Relaxed structures: K2HgGeSe4

In K2HgGeSe4, one Se atom in 16 was replaced by S or I. All runs used one cell of 32 atoms, in which the atoms and the lattice relaxed.

K2HgGeSe4 (I-42m), relaxed in r2SCAN:
{"group": "I-42m", "cell": {"a": 8.047, "c": 6.925}, "sites": [["Ge", "2b", 0, 0, 0.5], ["Hg", "2a", 0, 0, 0], ["K", "4c", 0, 0.5, 0], ["Se", "8i", 0.1641, 0.1641, 0.2859]]}

S substituting for Se in K2HgGeSe4 (I-42m), 1 in 16, relaxed in r2SCAN:
32
Lattice="8.0296 -0.0069 -6.9109 -0.0069 8.0296 -6.9109 -0.0069 8.0296 6.9109" pbc="T T T"
Ge 8.009 8.036 -10.391
Se 6.694 6.716 -8.9
Se 5.318 10.728 -8.395
K 8.016 3.971 -6.906
Hg 0 8.023 -6.891
K 4.02 8.024 -6.915
Se 5.337 5.326 -5.429
Se 2.683 10.72 -5.43
Se 5.326 13.362 -5.43
S 6.79 1.232 -4.9
Se 1.318 6.705 -4.933
Se 6.708 9.337 -4.942
K 4.059 0.069 -3.48
Hg 3.986 4.037 -3.453
K 7.954 3.963 -3.48
K 4.006 8.046 -3.455
K 7.999 12.039 -3.455
Hg 3.974 12.072 -3.456
Ge 8.021 8.025 -3.45
Se 1.313 1.323 -1.96
Se 6.7 6.71 -1.96
Se 1.3 9.359 -1.989
Se 2.68 5.343 -1.472
Se 5.322 10.723 -1.491
Se 2.679 13.366 -1.474
Ge 4.008 4.015 0.001
Hg 0.018 8.005 -0.006
K 4.045 8.037 0.005
K -0.008 12.032 -0.005
Ge 4.008 12.038 -0.003
Se 2.69 10.716 1.481
Se 1.319 6.704 1.989

S substituting for Se in K2HgGeSe4 (I-42m), 1 in 16, relaxed in PBEsol:
32
Lattice="7.9191 -0.0104 -6.8337 -0.0129 7.9216 -6.8365 -0.0104 7.9191 6.8337" pbc="T T T"
Hg 7.899 7.919 -13.647
Ge 7.902 7.916 -10.275
Se 6.577 6.596 -8.784
Se 5.258 10.559 -8.319
K 7.9 3.917 -6.829
K 3.953 7.915 -6.839
Se 5.281 5.276 -5.355
Se 2.614 10.551 -5.357
Se 5.266 13.204 -5.357
S 6.682 1.227 -4.859
Se 1.32 6.589 -4.9
Se 6.59 9.228 -4.903
K 4.004 0.06 -3.439
K 7.848 3.905 -3.439
Hg 3.932 3.976 -3.416
K 3.948 7.927 -3.417
Hg 3.916 11.901 -3.423
K 7.89 11.87 -3.417
Se 1.302 9.251 -1.95
Se 1.318 1.326 -1.919
Se 6.583 6.59 -1.919
Se 2.617 5.292 -1.476
Se 5.262 10.555 -1.499
Se 2.61 13.207 -1.481
Ge 3.948 3.961 -0.001
Hg 0.009 7.9 -0.006
K 3.981 7.927 0.004
K -0.017 11.875 -0.005
Ge 3.942 11.875 -0.008
Se 2.622 10.547 1.479
Se 1.319 6.589 1.949
Ge -0.011 7.92 3.424

S substituting for Se in K2HgGeSe4 (I-42m), 1 in 16, relaxed in HSE06:
32
Lattice="8.1045 -0.0062 -6.9135 -0.0078 8.1061 -6.9154 -0.0062 8.1045 6.9135" pbc="T T T"
Ge 8.087 8.11 -10.396
Se 6.776 6.8 -8.901
Se 5.348 10.849 -8.402
K 8.092 4.01 -6.913
Hg 0 8.098 -6.892
K 4.057 8.099 -6.92
Se 5.368 5.357 -5.43
Se 2.726 10.842 -5.433
Se 5.354 13.471 -5.433
S 6.876 1.222 -4.905
Se 1.313 6.785 -4.936
Se 6.789 9.408 -4.945
K 4.1 0.075 -3.48
K 8.024 3.998 -3.48
Hg 4.024 4.074 -3.456
K 4.043 8.126 -3.458
Hg 4.013 12.184 -3.46
K 8.071 12.154 -3.458
Ge 8.095 8.101 -3.449
Se 1.305 1.317 -1.956
Se 6.781 6.794 -1.956
Se 1.292 9.427 -1.988
Se 2.725 5.373 -1.478
Se 5.353 10.844 -1.496
Se 2.724 13.472 -1.477
Ge 4.045 4.054 0
Hg 0.014 8.085 -0.006
K 4.082 8.11 0
K -0.007 12.146 -0.007
Ge 4.046 12.151 -0.004
Se 2.736 10.835 1.483
Se 1.309 6.789 1.987

I substituting for Se in K2HgGeSe4 (I-42m), 1 in 16, relaxed in r2SCAN:
32
Lattice="8.0514 0.0215 -6.9219 -0.0737 8.1465 -7.0315 0.0215 8.0514 6.9219" pbc="T T T"
Se 6.664 6.734 -8.846
Se 5.253 10.893 -8.543
Ge 3.939 4.134 -6.976
K 8.03 4.185 -6.971
Hg 8.007 8.139 -6.956
K 4.075 8.165 -6.979
K 7.981 12.071 -6.979
Se 2.624 10.876 -5.566
Se 5.27 13.522 -5.566
Se 5.282 5.436 -5.49
I 6.528 1.544 -5.209
Se 1.338 6.735 -5.021
Se 6.695 9.451 -4.951
Hg 4.038 12.108 -3.563
K -0.036 4.074 -3.495
Hg 4.005 4.068 -3.51
K 3.999 8.109 -3.495
Ge 8.029 8.116 -3.49
K 0.041 12.211 -3.524
K 3.935 16.104 -3.524
Ge -0.013 8.086 -3.419
Se 1.298 1.338 -1.997
Se 6.735 6.775 -1.997
Se 1.36 9.461 -1.925
Se 5.282 10.864 -1.559
Se 2.687 5.386 -1.502
Se 2.645 13.5 -1.549
Hg 0.351 15.794 -0.241
Ge 4.011 4.062 -0.018
K 3.909 8.094 -0.049
Se 2.658 10.842 1.432
Se 1.293 6.78 1.941

I substituting for Se in K2HgGeSe4 (I-42m), 1 in 16, relaxed in PBEsol:
32
Lattice="7.9469 0.0239 -6.8509 -0.0448 8.0156 -6.9301 0.0239 7.9469 6.8509" pbc="T T T"
Se 6.556 6.616 -8.722
Se 5.238 10.703 -8.435
Ge 3.92 4.051 -6.885
K 4.034 8.034 -6.887
Hg 7.911 8.03 -6.882
K 7.907 11.908 -6.887
Se 2.596 10.691 -5.463
Se 5.25 13.346 -5.463
Se 5.265 5.364 -5.403
I 6.456 1.515 -5.161
Se 1.377 6.594 -4.957
Se 6.596 9.346 -4.915
Hg 3.958 4.013 -3.463
Ge 7.931 8.011 -3.452
K 0.048 12.032 -3.466
Hg 3.985 11.957 -3.496
K 3.909 15.894 -3.466
Ge 0.018 7.953 -3.361
K 3.961 8.017 -3.449
K 7.925 11.981 -3.449
Se 1.304 1.342 -1.955
Se 6.629 6.667 -1.955
Se 1.379 9.361 -1.872
Se 2.634 5.336 -1.504
Se 5.266 10.676 -1.538
Se 2.619 13.323 -1.523
Hg 0.362 15.579 -0.204
Ge 3.961 4.01 -0.016
K -0.003 4.103 -0.046
K 3.868 7.973 -0.046
Se 2.631 10.652 1.448
Se 1.304 6.667 1.91

I substituting for Se in K2HgGeSe4 (I-42m), 1 in 16, relaxed in HSE06:
32
Lattice="8.1213 0.033 -6.9207 -0.0783 8.2326 -7.0482 0.033 8.1213 6.9207" pbc="T T T"
Se 6.753 6.829 -8.851
Se 5.277 11.032 -8.567
Ge 3.97 4.185 -6.982
K 8.09 4.24 -6.969
Hg 8.091 8.217 -6.962
K 4.133 8.252 -6.991
K 8.057 12.176 -6.991
Se 2.673 11.007 -5.574
Se 5.301 13.635 -5.574
Se 5.301 5.478 -5.489
I 6.575 1.58 -5.208
Se 1.312 6.842 -5.053
Se 6.786 9.523 -4.956
Hg 4.071 12.237 -3.571
K -0.029 4.12 -3.506
Hg 4.042 4.113 -3.509
K 4.034 8.183 -3.506
Ge 8.115 8.194 -3.499
K 0.07 12.335 -3.542
K 3.973 16.238 -3.542
Ge -0.029 8.183 -3.439
Se 1.299 1.324 -2.007
Se 6.831 6.856 -2.007
Se 1.358 9.523 -1.931
Se 5.314 10.995 -1.571
Se 2.693 13.616 -1.557
Se 2.734 5.421 -1.498
Hg 0.337 15.972 -0.265
Ge 4.051 4.104 -0.015
K 3.948 8.185 -0.048
Se 2.709 10.974 1.432
Se 1.299 6.855 1.928
